Relaxed surfaces of GaGeNi6 (Fm-3m)

Miller indices refer to the conventional cell with roughly a = 7.1 Å. A slab's termination, or an adsorbate's site, needn't be the most stable one. Unless it was free, the lattice is the bulk crystal's, which may come from another functional.

A (111) slab (2 Ga, 2 Ge and 12 Ni atoms, net moment 2.8 μB), relaxed in RPBE with the first 8 atoms held:
16
Lattice="5.1091 0 0 -2.5546 4.4246 0 0 0 20.2373" pbc="T T F"
Ge 0 2.95 5.708
Ni 1.281 0.74 5.779
Ni 3.828 0.74 5.779
Ni 2.555 2.945 5.779
Ga 0 0 7.826
Ni 2.555 0 7.826
Ni -1.277 2.212 7.826
Ni 1.277 2.212 7.826
Ni 0 1.487 9.898
Ge 2.555 1.475 9.893
Ni -1.267 3.681 9.898
Ni 1.267 3.681 9.898
Ni 1.276 0.737 11.919
Ni 3.833 0.737 11.919
Ni 2.555 2.951 11.919
Ga 0 2.95 12.125

A (111) slab with CO2H added as an adsorbate (1 C, 2 Ga, 2 Ge, 1 H, 12 Ni and 2 O atoms, net moment 1.9 μB), relaxed in RPBE with the first 8 atoms held:
20
Lattice="5.1091 0 0 -2.5546 4.4246 0 0 0 20.2373" pbc="T T F"
Ga 0 2.95 5.603
Ni 1.276 0.737 5.802
Ni 3.833 0.737 5.802
Ni 2.555 2.951 5.802
Ni 0 1.475 7.826
Ge 2.555 1.475 7.826
Ni -1.277 3.687 7.826
Ni 1.277 3.687 7.826
Ni 2.538 0.01 9.892
Ni 1.284 2.197 9.909
Ni 3.805 2.22 9.897
Ga 2.552 4.415 9.921
Ni 3.819 0.75 11.921
Ge 0.014 2.927 11.867
Ni 1.269 0.688 12.096
Ni 2.503 2.9 12.057
C 0.74 0.168 13.848
O 2.701 3.487 14.02
H 1.477 1.686 14.732
O 0.982 0.874 14.967

A (111) slab with CO2H added as an adsorbate (1 C, 2 Ga, 2 Ge, 1 H, 12 Ni and 2 O atoms, net moment 1.7 μB), relaxed in RPBE with the first 8 atoms held:
20
Lattice="5.1091 0 0 -2.5546 4.4246 0 0 0 20.2373" pbc="T T F"
Ge 0 2.95 5.708
Ni 1.281 0.74 5.779
Ni 3.828 0.74 5.779
Ni 2.555 2.945 5.779
Ga 0 0 7.826
Ni 2.555 0 7.826
Ni -1.277 2.212 7.826
Ni 1.277 2.212 7.826
Ni -0.008 1.47 9.917
Ge 2.54 1.461 9.901
Ni -1.27 3.711 9.899
Ni 1.263 3.704 9.89
Ni 2.54 2.924 11.865
Ni 1.21 0.717 12.045
Ga -0.019 2.914 11.967
Ni 3.798 0.707 12.071
C 3.089 0.874 13.816
O 1.832 0.855 13.99
H -0.34 0.948 14.709
O 3.818 0.98 14.942

A (111) slab with CO2H added as an adsorbate (1 C, 2 Ga, 2 Ge, 1 H, 12 Ni and 2 O atoms, net moment 1.8 μB), relaxed in RPBE with the first 8 atoms held:
20
Lattice="5.1091 0 0 -2.5546 4.4246 0 0 0 20.2373" pbc="T T F"
Ga 0 2.95 5.603
Ni 1.276 0.737 5.802
Ni 3.833 0.737 5.802
Ni 2.555 2.951 5.802
Ni 0 1.475 7.826
Ge 2.555 1.475 7.826
Ni -1.277 3.687 7.826
Ni 1.277 3.687 7.826
Ni 2.555 0.012 9.916
Ni 1.292 2.197 9.892
Ni 3.817 2.197 9.892
Ga 2.555 4.409 9.93
Ge 0 2.941 11.844
Ni 2.555 2.797 12.017
Ni 1.224 0.673 12.064
Ni 3.885 0.673 12.064
C 0 0.179 13.678
O 2.555 3.358 13.949
H 0 1.909 14.508
O 0 0.972 14.78

A (111) slab with CO2H added as an adsorbate (1 C, 2 Ga, 2 Ge, 1 H, 12 Ni and 2 O atoms, net moment 2.4 μB), relaxed in RPBE with the first 8 atoms held:
20
Lattice="5.1091 0 0 -2.5546 4.4246 0 0 0 20.2373" pbc="T T F"
Ga 0 2.95 5.603
Ni 1.276 0.737 5.802
Ni 3.833 0.737 5.802
Ni 2.555 2.951 5.802
Ni 0 1.475 7.826
Ge 2.555 1.475 7.826
Ni -1.277 3.687 7.826
Ni 1.277 3.687 7.826
Ga 0 0.01 9.927
Ni 2.555 0.002 9.917
Ni 1.285 2.185 9.879
Ni 3.824 2.185 9.879
Ge 0 2.939 11.858
Ni 2.555 2.929 11.887
Ni 1.291 0.738 12.048
Ni 3.818 0.738 12.048
O 1.137 0.622 14.033
O 3.972 0.622 14.033
C 0 0.624 14.592
H 0 0.631 15.7

A (111) slab with CO2H added as an adsorbate (1 C, 2 Ga, 2 Ge, 1 H, 12 Ni and 2 O atoms, net moment 2.4 μB), relaxed in RPBE with the first 8 atoms held:
20
Lattice="5.1091 0 0 -2.5546 4.4246 0 0 0 20.2373" pbc="T T F"
Ge 0 2.95 5.708
Ni 1.281 0.74 5.779
Ni 3.828 0.74 5.779
Ni 2.555 2.945 5.779
Ga 0 0 7.826
Ni 2.555 0 7.826
Ni -1.277 2.212 7.826
Ni 1.277 2.212 7.826
Ni -0.022 1.474 9.883
Ge 2.582 1.49 9.911
Ni -1.289 3.668 9.883
Ni 1.28 3.689 9.926
Ni 1.3 0.749 11.826
Ni 3.874 0.74 12.041
Ga 0.014 2.958 11.957
Ni 2.578 2.982 12.041
O 3.674 0.806 14.023
O 2.526 2.769 14.022
C 3.085 1.779 14.582
H 3.061 1.766 15.689
